Relaxed structures from a DFT study of interstitial H in amorphous In-Zn oxide (In:Zn = 1:3)

They can include metastable forms and reference structures, such as a clean host or a free molecule. Learned potentials proposed many of the starting structures, and made any amorphous part.

A periodic cell (HIn18O81Zn54, charge +1), relaxed in r2SCAN:
154
Lattice="12.2725 0 0 0 12.2725 0 0 0 12.2725" pbc="T T T"
Zn 2.08 0.547 0.087
O 0.231 9.117 0.098
O 6.987 1.889 0.225
O 9.895 6.461 0.178
Zn 2.31 9.347 0.241
Zn 3.193 3.165 0.431
O 12.27 12.148 0.382
In 9.037 1.635 0.508
Zn 5.382 5.017 0.627
O 4.652 6.829 0.584
Zn 9.092 8.179 0.717
O 9.392 10.166 0.653
In 10.534 4.574 0.827
O 10.91 2.513 0.909
O 0.365 4.558 1.136
O 7.255 5.281 1.25
O 1.89 7.503 1.32
Zn 5.166 11.114 1.394
O 2.043 1.923 1.501
O 3.879 9.629 1.499
Zn 5.733 2.253 1.685
O 4.482 3.736 1.809
Zn 12.269 8.606 1.946
O 8.967 0.466 2.216
Zn 0.314 2.677 2.152
O 7.015 10.707 2.186
Zn 1.064 5.9 2.308
Zn 7.155 6.804 2.343
Zn 0.236 11.828 2.347
O 5.032 0.512 2.358
In 3.773 7.492 2.413
Zn 9.477 10.752 2.51
O 8.593 8.121 2.647
O 9.91 4.731 2.825
Zn 7.119 0.347 2.946
Zn 3.202 1.064 2.907
Zn 7.949 4.237 2.898
O 11.482 10.188 2.886
O 7.1 2.569 3.134
O 11.953 1.174 3.231
O 2.755 5.784 3.216
O 11.974 7.121 3.186
O 2.08 11.711 3.236
Zn 3.272 10.233 3.262
O 5.712 7.54 3.382
In 9.877 6.763 3.722
In 6.714 9.377 3.689
Zn 10.088 0.88 3.768
In 3.715 4.152 3.863
O 2.75 8.466 4.005
O 7.912 5.83 4.152
O 0.515 3.609 4.316
Zn 10.874 3.907 4.334
O 3.897 2.133 4.423
O 4.838 10.085 4.546
O 9.409 11.322 4.465
Zn 1.035 7.806 4.581
O 6.685 0.346 4.874
O 5.496 4.547 4.876
In 6.151 2.492 5.032
Zn 6.183 6.336 5.02
Zn 0.108 1.758 5.116
Zn 1.608 11.421 5.137
O 10.286 2.212 5.181
In 11.064 10.236 5.186
Zn 4.954 11.917 5.183
O 10.252 8.155 5.3
O 0.78 9.564 5.538
Zn 3.815 8.559 5.566
O 7.449 9.544 5.635
O 12.117 12.065 5.617
O 10.348 5.237 5.693
Zn 1.099 4.72 5.836
Zn 8.385 4.914 5.908
Zn 8.015 11.507 5.863
O 2.979 4.276 5.968
O 3.232 12.182 6.014
O 0.899 6.656 6.137
O 7.671 3.189 6.371
Zn 11.329 6.903 6.356
O 5.12 7.321 6.371
In 3.222 2.224 6.564
In 8.808 8.468 6.848
O 1.175 1.835 6.912
O 5.265 1.843 6.941
Zn 4.103 5.538 6.877
O 7.942 6.498 6.922
Zn 5.977 9.075 6.885
In 9.351 2.001 7.017
O 10.149 10.023 7.348
O 3.287 9.136 7.415
Zn 1.258 9.291 7.365
Zn 0.136 0.135 7.49
O 8.211 0.259 7.542
O 5.704 10.915 7.529
Zn 10.727 4.671 7.67
O 0.333 4.512 7.757
In 3.576 11.212 7.829
H 9.41 6.455 7.935
Zn 6.438 3.144 7.983
Zn 6.234 0.524 8.141
O 5.532 4.81 8.105
O 10.346 6.698 8.132
O 10.905 1.111 8.208
O 1.477 11.149 8.193
O 9.398 3.595 8.424
O 7.304 8.596 8.435
O 2.931 6.115 8.485
Zn 0.963 6.258 8.487
In 6.792 6.429 8.675
O 0.509 8.231 8.741
In 0.813 2.741 8.821
O 3.001 3.062 8.786
Zn 11.134 9.307 8.856
In 3.631 7.99 9.184
In 9.587 11.998 9.206
Zn 6.488 10.285 9.299
O 4.359 0.063 9.383
O 6.667 1.915 9.541
In 4.082 4.736 9.763
O 11.448 11.045 9.87
Zn 3.285 1.581 9.961
O 5.172 6.758 9.968
Zn 9.984 2.972 10.115
O 8.332 6.434 10.101
O 4.946 9.41 10.121
Zn 1.101 11.501 10.07
Zn 8.396 8.614 10.221
O 8.153 10.754 10.152
O 1.307 1.172 10.321
O -0.001 6.132 10.402
Zn 10.372 6.631 10.371
O 11.911 3.251 10.522
O 10.321 8.623 10.506
Zn 0.521 7.968 10.789
O 9.859 1.073 10.911
O 2.502 8.056 10.934
Zn 4.209 10.996 10.92
Zn 7.144 3.207 10.96
O 5.583 4.251 11.146
Zn 5.744 1.021 11.205
Zn 0.7 4.641 11.42
O 2.677 4.675 11.484
Zn 5.586 7.94 11.502
O 2.401 11.073 11.514
Zn 11.817 1.506 11.587
O 8.944 3.77 11.632
O 3.911 1.568 11.78
Zn 8.099 5.648 11.814
In 11.095 10.53 11.847
O 5.869 11.452 11.871
O 7.372 8.51 11.954
Zn 2.804 6.522 12.104
Zn 7.555 10.525 12.189

A periodic cell (HIn18O81Zn54, charge +1), relaxed in HSE06:
154
Lattice="12.2725 0 0 0 12.2725 0 0 0 12.2725" pbc="T T T"
Zn 2.086 0.553 0.067
O 0.223 9.122 0.106
O 7 1.883 0.231
O 9.911 6.43 0.155
Zn 2.318 9.344 0.238
Zn 3.212 3.16 0.429
O 0.009 12.159 0.383
In 9.041 1.632 0.517
Zn 5.393 5.029 0.635
O 4.659 6.842 0.585
O 9.396 10.191 0.623
Zn 9.13 8.185 0.66
In 10.528 4.569 0.847
O 10.899 2.52 0.902
O 0.35 4.561 1.138
O 7.256 5.314 1.259
O 1.903 7.509 1.311
Zn 5.21 11.104 1.401
O 2.05 1.921 1.493
O 3.893 9.635 1.513
Zn 5.749 2.251 1.7
O 4.498 3.732 1.803
Zn 12.25 8.621 1.955
Zn 0.318 2.665 2.142
O 8.959 0.468 2.216
Zn 1.072 5.91 2.295
Zn 7.193 6.862 2.331
O 7.04 10.69 2.252
O 5.045 0.504 2.357
In 3.77 7.491 2.404
Zn 0.227 11.835 2.359
Zn 9.413 10.723 2.51
O 8.679 8.101 2.588
O 9.904 4.734 2.833
Zn 3.21 1.058 2.9
Zn 7.921 4.271 2.903
O 11.465 10.198 2.887
Zn 7.122 0.352 2.968
O 11.941 1.182 3.231
O 7.105 2.581 3.15
O 2.78 5.764 3.176
O 11.982 7.123 3.179
O 2.079 11.711 3.246
Zn 3.248 10.218 3.258
O 5.717 7.56 3.361
In 9.889 6.762 3.704
In 6.624 9.405 3.736
Zn 10.087 0.86 3.775
In 3.731 4.151 3.856
O 2.744 8.446 3.998
O 7.917 5.86 4.16
O 0.495 3.605 4.344
Zn 10.856 3.897 4.349
O 3.891 2.141 4.416
O 9.409 11.313 4.477
Zn 1.021 7.808 4.588
O 4.789 10.099 4.583
O 5.509 4.54 4.848
O 6.679 0.352 4.891
In 6.16 2.498 5.036
Zn 6.161 6.338 4.986
Zn 0.085 1.762 5.123
Zn 1.602 11.431 5.143
O 10.263 2.199 5.192
In 11.062 10.234 5.183
Zn 4.95 11.929 5.22
O 10.248 8.14 5.282
O 0.772 9.569 5.541
Zn 3.777 8.553 5.578
O 7.435 9.535 5.633
O 12.114 12.067 5.618
O 10.343 5.221 5.708
Zn 1.105 4.718 5.849
Zn 8.381 4.926 5.911
Zn 8.018 11.507 5.869
O 2.994 4.278 5.96
O 3.221 12.197 6.036
O 0.886 6.655 6.136
O 5.107 7.322 6.346
O 7.666 3.193 6.378
Zn 11.312 6.892 6.353
In 3.217 2.231 6.545
In 8.799 8.454 6.818
O 1.185 1.846 6.939
O 5.252 1.853 6.927
Zn 4.092 5.543 6.9
O 7.955 6.501 6.946
Zn 5.97 9.064 6.889
In 9.337 1.992 7.023
O 10.15 9.973 7.325
O 3.282 9.134 7.435
Zn 1.25 9.298 7.373
Zn 0.132 0.148 7.489
O 8.201 0.26 7.549
O 5.684 10.913 7.516
Zn 10.737 4.659 7.67
O 0.346 4.514 7.773
In 3.563 11.207 7.828
H 9.418 6.454 7.943
Zn 6.421 3.147 7.978
Zn 6.221 0.531 8.13
O 5.533 4.821 8.114
O 10.356 6.672 8.138
O 10.869 1.071 8.199
O 1.473 11.152 8.194
O 9.422 3.566 8.422
O 7.299 8.588 8.418
O 2.937 6.122 8.503
Zn 0.964 6.265 8.503
In 6.795 6.425 8.678
O 0.496 8.242 8.747
In 0.861 2.768 8.834
O 3.024 3.076 8.8
Zn 11.11 9.303 8.87
In 3.63 7.992 9.193
In 9.579 12.01 9.223
Zn 6.478 10.269 9.272
O 4.354 0.045 9.371
O 6.641 1.917 9.541
In 4.094 4.745 9.774
Zn 3.299 1.571 9.95
O 11.432 11.04 9.89
O 5.174 6.769 9.953
Zn 9.997 2.974 10.126
O 8.323 6.421 10.092
O 4.942 9.409 10.116
O 8.146 10.754 10.111
Zn 1.096 11.504 10.068
Zn 8.395 8.587 10.19
O 1.318 1.173 10.312
O 0.017 6.136 10.412
Zn 10.382 6.621 10.366
O 11.931 3.245 10.512
O 10.308 8.606 10.516
Zn 0.523 7.976 10.793
O 9.85 1.069 10.925
O 2.503 8.059 10.929
Zn 4.216 10.998 10.916
Zn 7.136 3.194 10.966
O 5.604 4.283 11.142
Zn 5.753 1.011 11.222
Zn 0.705 4.643 11.43
O 2.688 4.679 11.486
Zn 5.593 7.941 11.494
O 2.406 11.068 11.51
Zn 11.812 1.507 11.579
O 8.941 3.761 11.634
O 3.921 1.565 11.768
Zn 8.114 5.633 11.812
O 7.385 8.508 11.929
In 11.115 10.552 11.868
O 5.883 11.438 11.875
Zn 2.822 6.529 12.098
Zn 7.584 10.518 12.109

A periodic cell (HIn18O81Zn54, charge +1), relaxed in r2SCAN:
154
Lattice="12.2725 0 0 0 12.2725 0 0 0 12.2725" pbc="T T T"
Zn 2.103 0.523 0.129
O 6.961 1.819 0.195
O 11.963 8.868 0.171
Zn 2.518 9.306 0.266
Zn 3.201 3.167 0.436
Zn 10.036 8.128 0.424
H 7.575 8.37 0.447
In 9.037 1.583 0.461
O 9.351 10.274 0.547
O 0.119 12.174 0.463
Zn 5.406 5.022 0.619
O 4.586 6.806 0.581
In 10.591 4.451 0.783
O 10.961 2.419 0.889
O 0.423 4.542 1.112
O 7.255 5.358 1.218
O 1.904 7.706 1.362
Zn 5.338 11.101 1.397
O 2.085 1.926 1.542
O 4.037 9.632 1.559
Zn 5.769 2.237 1.678
O 4.518 3.715 1.796
Zn 0.164 8.648 2.053
O 8.959 0.466 2.2
Zn 0.357 2.671 2.18
O 9.018 7.964 2.171
Zn 7.369 6.925 2.34
O 7.11 10.648 2.346
O 5.092 0.481 2.377
Zn 1.052 5.822 2.383
In 3.852 7.502 2.447
Zn 0.253 11.822 2.431
Zn 9.283 10.642 2.471
Zn 7.954 4.282 2.835
O 9.941 4.682 2.762
Zn 3.255 1.067 2.905
O 11.533 10.177 2.902
Zn 7.161 0.383 2.995
O 7.123 2.601 3.129
O 2.82 5.768 3.087
O 12.077 7.08 3.237
O 11.959 1.182 3.255
Zn 3.268 10.245 3.255
O 2.108 11.732 3.27
O 5.831 7.584 3.354
In 9.979 6.749 3.655
Zn 10.091 0.836 3.752
In 3.761 4.16 3.846
In 6.522 9.482 3.882
O 7.976 5.903 4.046
O 2.782 8.465 4.001
O 0.497 3.66 4.251
Zn 10.84 3.896 4.326
O 3.955 2.133 4.424
O 9.396 11.286 4.424
Zn 1.083 7.806 4.624
O 4.72 10.19 4.668
O 6.701 0.349 4.905
O 5.53 4.593 4.855
In 6.185 2.534 5.03
Zn 0.088 1.778 5.108
Zn 6.255 6.38 5.082
In 11.052 10.211 5.143
O 10.279 2.197 5.169
Zn 1.596 11.442 5.162
Zn 4.906 12.077 5.186
O 10.239 8.184 5.255
O 10.326 5.296 5.625
Zn 3.714 8.617 5.639
O 0.79 9.568 5.558
O 12.081 12.044 5.616
O 7.478 9.493 5.72
Zn 8.394 4.941 5.836
O 2.95 4.286 5.919
Zn 1.035 4.688 5.858
Zn 8.047 11.455 5.869
O 3.19 12.254 6.051
O 0.935 6.647 6.158
Zn 11.363 6.953 6.324
O 7.686 3.222 6.375
O 5.006 7.35 6.351
In 3.212 2.256 6.575
O 7.638 6.488 6.714
Zn 4.042 5.577 6.848
O 5.267 1.826 6.924
O 1.135 1.888 6.851
In 8.859 8.274 6.937
Zn 5.98 9.023 6.926
In 9.379 2.038 7.025
Zn 1.19 9.366 7.411
Zn 0.151 0.164 7.465
O 8.262 0.267 7.501
O 3.228 9.177 7.463
O 10.079 10.015 7.472
O 5.699 10.91 7.557
O 0.153 4.528 7.711
Zn 10.509 4.95 7.724
In 3.584 11.239 7.83
Zn 6.421 3.136 7.972
O 10.316 6.944 8.012
Zn 6.308 0.508 8.092
O 5.441 4.76 8.083
O 10.927 1.115 8.233
O 1.479 11.209 8.19
O 9.405 3.6 8.447
Zn 0.897 6.26 8.443
O 2.863 6.085 8.465
O 7.236 8.501 8.458
In 6.735 6.348 8.623
In 0.692 2.769 8.761
O 2.905 3.054 8.768
O 0.59 8.276 8.826
Zn 11.08 9.112 8.908
In 9.662 11.813 9.056
In 3.5 7.966 9.179
Zn 6.412 10.227 9.291
O 4.296 0.065 9.429
O 6.644 1.891 9.511
In 4.022 4.727 9.754
O 5.089 6.736 9.918
O 11.476 10.892 9.908
Zn 3.181 1.58 9.953
O 8.124 10.696 10.024
Zn 9.972 2.83 10.085
O 8.224 6.347 10.079
Zn 10.32 6.501 10.12
O 4.847 9.391 10.127
Zn 1.1 11.458 10.069
Zn 8.309 8.502 10.166
O 1.232 1.138 10.312
O 0.001 6.126 10.313
O 11.876 3.261 10.513
O 10.159 8.458 10.548
O 9.925 0.901 10.917
Zn 0.462 7.947 10.867
Zn 4.191 11.015 10.934
Zn 7.097 3.18 10.952
O 2.448 8.018 10.998
O 5.516 4.196 11.144
Zn 5.682 1.027 11.154
Zn 0.68 4.661 11.369
O 2.652 4.673 11.496
Zn 5.38 7.912 11.455
Zn 11.868 1.512 11.569
O 8.915 3.609 11.617
O 2.372 10.995 11.57
O 3.848 1.535 11.769
Zn 8.165 5.551 11.803
O 5.898 11.449 11.841
O 7.152 8.637 11.889
In 11.122 10.743 11.93
Zn 7.679 10.706 11.961
O 10.021 6.215 12.196
Zn 2.716 6.485 12.194

A periodic cell (HIn18O81Zn54, charge +1), relaxed in HSE06:
154
Lattice="12.2725 0 0 0 12.2725 0 0 0 12.2725" pbc="T T T"
Zn 2.117 0.523 0.077
O 6.945 1.827 0.173
O 11.939 8.787 0.193
Zn 2.603 9.33 0.252
In 9 1.55 0.404
Zn 3.211 3.171 0.427
Zn 10.07 8.027 0.426
H 7.6 8.406 0.435
O 0.126 12.174 0.46
Zn 5.399 5.045 0.604
O 4.58 6.819 0.597
O 9.328 10.418 0.563
O 10.909 2.368 0.816
In 10.569 4.403 0.805
O 0.386 4.458 1.138
O 7.246 5.369 1.21
O 1.984 7.81 1.339
Zn 5.358 11.134 1.391
O 2.119 1.884 1.514
O 4.091 9.664 1.586
Zn 5.776 2.287 1.656
O 4.512 3.743 1.788
Zn 0.327 2.536 1.963
Zn 0.273 8.518 2.046
O 9.037 7.926 2.13
O 8.893 0.564 2.218
O 5.117 0.53 2.339
Zn 7.363 6.933 2.332
O 7.071 10.664 2.413
Zn 9.113 10.755 2.442
Zn 0.348 11.827 2.438
In 3.815 7.475 2.456
Zn 7.936 4.311 2.835
O 9.923 4.669 2.766
Zn 0.892 5.368 2.815
Zn 3.299 1.077 2.922
O 11.752 10.123 2.868
Zn 7.092 0.447 3.015
O 7.08 2.648 3.148
O 2.78 5.733 3.066
O 11.991 1.216 3.239
O 12.081 6.998 3.273
O 5.816 7.582 3.347
Zn 3.29 10.225 3.268
O 2.172 11.747 3.306
Zn 10.108 0.867 3.71
In 9.977 6.763 3.658
In 3.803 4.197 3.849
In 6.466 9.467 3.899
O 7.987 5.936 4.046
O 2.8 8.443 4.018
O 0.484 3.896 4.218
O 3.953 2.183 4.424
Zn 10.815 3.915 4.352
O 9.467 11.281 4.361
Zn 1.097 7.78 4.624
O 4.709 10.178 4.731
O 6.724 0.36 4.934
O 5.542 4.615 4.884
In 11.156 10.186 4.945
In 6.175 2.545 5.039
Zn 0.084 1.768 5.088
Zn 6.258 6.41 5.084
O 10.317 2.198 5.172
Zn 1.65 11.434 5.185
O 10.254 8.227 5.251
Zn 4.992 12.006 5.381
O 10.306 5.321 5.635
O 0.827 9.555 5.565
O 12.109 12.018 5.557
Zn 3.686 8.61 5.679
O 7.496 9.505 5.694
Zn 8.374 4.967 5.848
Zn 8.12 11.452 5.824
O 2.965 4.299 5.923
Zn 1.063 4.724 5.93
O 3.211 0.001 6.103
O 0.929 6.688 6.207
Zn 11.35 6.98 6.331
O 7.698 3.222 6.361
O 5.006 7.365 6.363
In 3.215 2.268 6.552
O 7.64 6.524 6.72
O 1.125 1.918 6.794
O 5.265 1.839 6.908
Zn 4.06 5.575 6.868
In 8.874 8.307 6.947
Zn 6.002 9.034 6.904
In 9.386 2.031 7.019
Zn 0.134 0.151 7.41
Zn 1.167 9.341 7.427
O 8.28 0.268 7.468
O 3.211 9.172 7.505
O 5.666 10.934 7.518
O 10.012 10.009 7.608
O 0.159 4.533 7.731
Zn 10.517 4.959 7.709
In 3.544 11.223 7.864
Zn 6.417 3.148 7.953
O 10.307 6.944 8.02
Zn 6.339 0.52 8.063
O 5.449 4.772 8.107
O 10.924 1.076 8.199
O 1.443 11.202 8.176
O 9.427 3.592 8.413
O 7.219 8.51 8.447
O 2.871 6.087 8.482
Zn 0.897 6.269 8.481
In 6.73 6.367 8.619
In 0.695 2.764 8.737
O 2.891 3.056 8.743
O 0.553 8.286 8.858
Zn 11.053 9.113 8.993
In 9.663 11.787 9.046
In 3.516 7.957 9.196
Zn 6.389 10.224 9.256
O 4.281 0.057 9.415
O 6.628 1.896 9.486
In 4.009 4.74 9.765
Zn 3.169 1.576 9.918
O 5.099 6.744 9.922
O 8.089 10.716 9.985
O 11.453 10.887 10.002
Zn 9.959 2.864 10.078
O 8.201 6.348 10.073
Zn 10.32 6.505 10.124
O 4.845 9.395 10.123
Zn 1.07 11.441 10.059
Zn 8.281 8.497 10.159
O 1.22 1.124 10.269
O 0.005 6.115 10.334
O 11.882 3.24 10.481
O 10.108 8.44 10.614
O 9.872 0.93 10.851
Zn 7.07 3.179 10.932
Zn 0.499 7.925 10.887
Zn 4.202 11.025 10.922
O 2.472 8.007 10.995
Zn 5.668 1.033 11.137
O 5.492 4.2 11.137
Zn 0.661 4.636 11.392
Zn 11.813 1.443 11.468
O 2.636 4.687 11.504
Zn 5.379 7.915 11.467
O 2.379 10.993 11.544
O 8.883 3.602 11.601
O 3.84 1.557 11.724
Zn 8.171 5.535 11.794
O 5.894 11.465 11.833
O 7.151 8.66 11.892
Zn 7.682 10.726 11.895
In 11.161 10.673 12.023
O 10.036 6.132 12.173
Zn 2.685 6.487 12.251

A periodic cell (HIn18O81Zn54, charge -1), relaxed in r2SCAN:
154
Lattice="12.2725 0 0 0 12.2725 0 0 0 12.2725" pbc="T T T"
Zn 2.136 0.53 0.144
O 0.165 9.203 0.076
O 7.002 1.832 0.184
O 9.887 6.441 0.156
Zn 2.27 9.351 0.222
Zn 3.172 3.191 0.448
In 9.062 1.616 0.548
O 4.655 6.828 0.542
O 0.236 12.185 0.481
Zn 5.389 5.014 0.591
Zn 9.121 8.152 0.7
O 9.406 10.109 0.67
In 10.562 4.576 0.793
O 10.941 2.519 0.934
O 0.39 4.58 1.083
O 7.251 5.26 1.222
O 1.905 7.55 1.281
Zn 5.223 11.083 1.407
O 3.888 9.641 1.489
O 2.08 1.975 1.572
Zn 5.758 2.234 1.652
O 4.517 3.728 1.787
Zn 12.191 8.653 1.902
Zn 0.336 2.693 2.201
Zn 1.076 5.939 2.243
O 7.036 10.681 2.238
O 5.055 0.503 2.341
O 8.96 0.476 2.272
Zn 7.153 6.744 2.381
In 3.806 7.516 2.38
Zn 0.282 11.829 2.418
Zn 9.448 10.751 2.51
O 8.586 8.079 2.639
O 9.931 4.684 2.786
Zn 3.24 1.069 2.932
Zn 7.971 4.194 2.858
O 11.478 10.216 2.896
Zn 7.121 0.317 2.997
O 7.099 2.541 3.118
O 2.784 5.78 3.12
O 11.982 7.138 3.109
O 11.945 1.174 3.265
Zn 3.331 10.254 3.268
O 2.124 11.721 3.282
O 5.719 7.516 3.407
In 9.887 6.711 3.717
In 6.783 9.322 3.734
Zn 10.087 0.858 3.825
In 3.73 4.172 3.848
O 2.775 8.482 3.971
O 7.915 5.759 4.088
O 0.508 3.618 4.277
Zn 10.864 3.897 4.337
O 3.91 2.155 4.426
Zn 1.047 7.827 4.492
O 9.402 11.311 4.468
O 4.881 10.067 4.563
O 6.725 0.322 4.926
O 5.503 4.535 4.868
In 6.145 2.473 5.014
Zn 0.11 1.756 5.125
Zn 6.236 6.311 5.122
O 10.293 2.217 5.22
O 10.272 8.153 5.21
In 11.043 10.209 5.201
Zn 1.617 11.415 5.168
Zn 5.02 11.862 5.287
O 0.796 9.555 5.519
O 10.336 5.331 5.575
Zn 3.798 8.578 5.562
O 12.108 12.042 5.63
O 7.518 9.468 5.683
Zn 1.06 4.708 5.837
O 2.957 4.288 5.946
Zn 8.411 4.88 5.893
Zn 8.088 11.436 5.939
O 0.971 6.657 6.035
O 3.255 12.167 6.025
Zn 11.446 7.051 6.331
O 7.654 3.163 6.367
O 5.031 7.327 6.387
In 3.213 2.24 6.567
O 7.662 6.469 6.712
O 1.17 1.847 6.853
O 5.248 1.802 6.916
Zn 4.037 5.578 6.869
In 8.9 8.255 6.899
Zn 6.034 9.014 6.888
In 9.38 2.061 7.079
O 10.156 9.974 7.245
O 3.28 9.154 7.422
Zn 1.255 9.319 7.357
Zn 0.116 0.111 7.495
O 5.732 10.912 7.513
O 8.282 0.28 7.56
Zn 10.609 5.041 7.636
O 0.227 4.549 7.729
In 3.59 11.21 7.848
Zn 6.372 3.134 7.937
O 10.351 6.975 7.966
Zn 6.296 0.517 8.12
O 5.471 4.792 8.077
O 1.489 11.173 8.183
O 11.023 1.242 8.263
O 9.406 3.787 8.295
O 7.331 8.53 8.446
O 2.887 6.097 8.495
Zn 0.922 6.265 8.504
In 6.808 6.366 8.636
O 0.554 8.26 8.742
In 0.644 2.718 8.755
O 2.918 3.05 8.767
Zn 11.101 9.319 8.8
In 3.599 7.974 9.173
Zn 6.514 10.254 9.27
O 4.314 0.047 9.419
In 9.594 12.202 9.399
O 6.458 1.93 9.52
In 4.058 4.699 9.743
H 8.911 1.743 9.797
O 11.453 11.033 9.814
Zn 3.193 1.565 9.944
O 5.164 6.732 9.924
Zn 9.903 3.114 10.015
O 8.333 6.317 10.055
Zn 10.323 6.628 10.111
O 4.961 9.382 10.081
O 8.149 10.774 10.126
Zn 1.095 11.501 10.069
Zn 8.43 8.63 10.188
O 1.226 1.192 10.291
O 12.223 6.148 10.365
O 10.33 8.579 10.448
O 11.801 3.253 10.526
Zn 0.411 8.026 10.779
Zn 7.141 3.148 10.927
O 2.445 8.054 10.908
Zn 4.229 10.942 10.921
O 5.583 4.224 11.12
Zn 5.673 0.995 11.192
Zn 0.672 4.65 11.359
Zn 5.622 7.902 11.446
O 10.108 0.404 11.474
O 2.656 4.678 11.465
O 2.423 11.053 11.479
Zn 11.858 1.52 11.654
O 8.944 3.712 11.662
O 3.845 1.569 11.775
Zn 8.126 5.629 11.808
O 7.396 8.492 11.898
In 11.088 10.758 11.894
O 5.884 11.427 11.873
Zn 2.794 6.537 12.071
Zn 7.609 10.519 12.135

A periodic cell (HIn18O81Zn54, charge -1), relaxed in HSE06:
154
Lattice="12.2725 0 0 0 12.2725 0 0 0 12.2725" pbc="T T T"
Zn 2.133 0.534 0.123
O 0.154 9.206 0.081
O 7.014 1.834 0.195
O 9.892 6.427 0.157
Zn 2.271 9.344 0.217
Zn 3.189 3.183 0.444
O 4.663 6.835 0.546
O 0.231 12.19 0.48
In 9.065 1.612 0.554
Zn 5.396 5.017 0.59
Zn 9.126 8.156 0.681
O 9.409 10.121 0.652
In 10.555 4.579 0.813
O 10.927 2.532 0.929
O 0.374 4.59 1.083
O 7.25 5.275 1.226
O 1.922 7.55 1.273
Zn 5.268 11.073 1.414
O 3.907 9.642 1.495
O 2.082 1.97 1.561
Zn 5.768 2.229 1.67
O 4.526 3.723 1.783
Zn 12.163 8.671 1.908
Zn 0.339 2.689 2.197
Zn 1.081 5.953 2.233
O 5.063 0.494 2.346
O 8.954 0.487 2.277
O 7.058 10.672 2.3
Zn 7.169 6.765 2.383
In 3.803 7.514 2.376
Zn 0.28 11.84 2.424
Zn 9.404 10.746 2.507
O 8.621 8.064 2.619
O 9.922 4.689 2.793
Zn 3.245 1.068 2.929
Zn 7.95 4.214 2.861
O 11.464 10.232 2.897
Zn 7.124 0.323 3.024
O 7.097 2.549 3.139
O 2.801 5.767 3.096
O 11.982 7.146 3.102
O 11.94 1.184 3.266
Zn 3.322 10.241 3.258
O 2.128 11.717 3.288
O 5.718 7.525 3.398
In 9.888 6.71 3.713
Zn 10.092 0.845 3.834
In 3.75 4.179 3.844
In 6.741 9.322 3.764
O 2.773 8.47 3.965
O 7.915 5.775 4.094
O 0.49 3.618 4.294
Zn 10.849 3.892 4.346
O 3.905 2.168 4.421
Zn 1.041 7.829 4.496
O 9.406 11.31 4.477
O 4.862 10.067 4.58
O 6.717 0.332 4.947
O 5.511 4.53 4.859
In 6.149 2.479 5.025
Zn 0.093 1.764 5.133
Zn 6.229 6.312 5.119
O 10.279 2.212 5.234
O 10.266 8.147 5.199
In 11.04 10.207 5.196
Zn 1.613 11.417 5.169
Zn 5.018 11.858 5.301
O 0.786 9.555 5.523
O 10.325 5.328 5.576
Zn 3.781 8.578 5.566
O 12.107 12.04 5.626
O 7.516 9.457 5.68
Zn 1.071 4.711 5.84
O 2.97 4.291 5.939
Zn 8.4 4.888 5.901
Zn 8.092 11.434 5.94
O 0.959 6.658 6.033
O 3.252 12.169 6.036
Zn 11.434 7.051 6.327
O 7.65 3.163 6.378
O 5.02 7.33 6.377
In 3.213 2.251 6.553
O 7.648 6.474 6.721
O 5.236 1.815 6.912
O 1.183 1.851 6.863
Zn 4.032 5.581 6.89
In 8.901 8.24 6.888
Zn 6.038 9.006 6.89
In 9.375 2.056 7.088
O 10.161 9.94 7.227
O 3.282 9.154 7.44
Zn 1.259 9.32 7.363
Zn 0.118 0.117 7.488
O 5.724 10.91 7.511
O 8.287 0.283 7.557
Zn 10.628 5.018 7.616
O 0.244 4.543 7.737
In 3.584 11.206 7.843
Zn 6.359 3.136 7.941
O 10.34 6.952 7.955
Zn 6.3 0.523 8.104
O 5.472 4.799 8.093
O 1.489 11.172 8.182
O 11.017 1.229 8.262
O 9.423 3.774 8.29
O 7.332 8.523 8.436
O 2.893 6.105 8.51
Zn 0.925 6.267 8.518
In 6.805 6.366 8.641
O 0.534 8.263 8.737
In 0.669 2.721 8.758
O 2.927 3.057 8.773
Zn 11.088 9.328 8.809
In 3.602 7.976 9.183
Zn 6.508 10.24 9.256
O 4.304 0.03 9.408
In 9.595 12.217 9.409
O 6.455 1.923 9.521
H 8.901 1.732 9.79
In 4.059 4.704 9.75
O 11.441 11.035 9.835
Zn 3.205 1.558 9.934
O 5.165 6.742 9.916
Zn 9.92 3.119 10.015
O 8.322 6.312 10.048
Zn 10.324 6.627 10.082
O 4.955 9.382 10.084
O 8.152 10.779 10.09
Zn 1.094 11.501 10.066
Zn 8.428 8.605 10.17
O 1.237 1.189 10.286
O 12.224 6.145 10.366
O 10.321 8.565 10.442
O 11.823 3.243 10.515
Zn 0.401 8.026 10.779
Zn 7.135 3.14 10.934
O 2.44 8.053 10.898
Zn 4.233 10.95 10.921
O 5.586 4.237 11.113
Zn 5.685 0.991 11.204
Zn 0.673 4.652 11.365
Zn 5.622 7.907 11.445
O 10.098 0.408 11.482
O 2.661 4.681 11.465
O 2.425 11.047 11.482
Zn 11.848 1.522 11.65
O 8.945 3.708 11.653
O 3.855 1.565 11.764
Zn 8.146 5.62 11.808
O 7.402 8.495 11.88
In 11.095 10.773 11.907
O 5.898 11.42 11.875
Zn 2.814 6.544 12.065
Zn 7.637 10.521 12.066
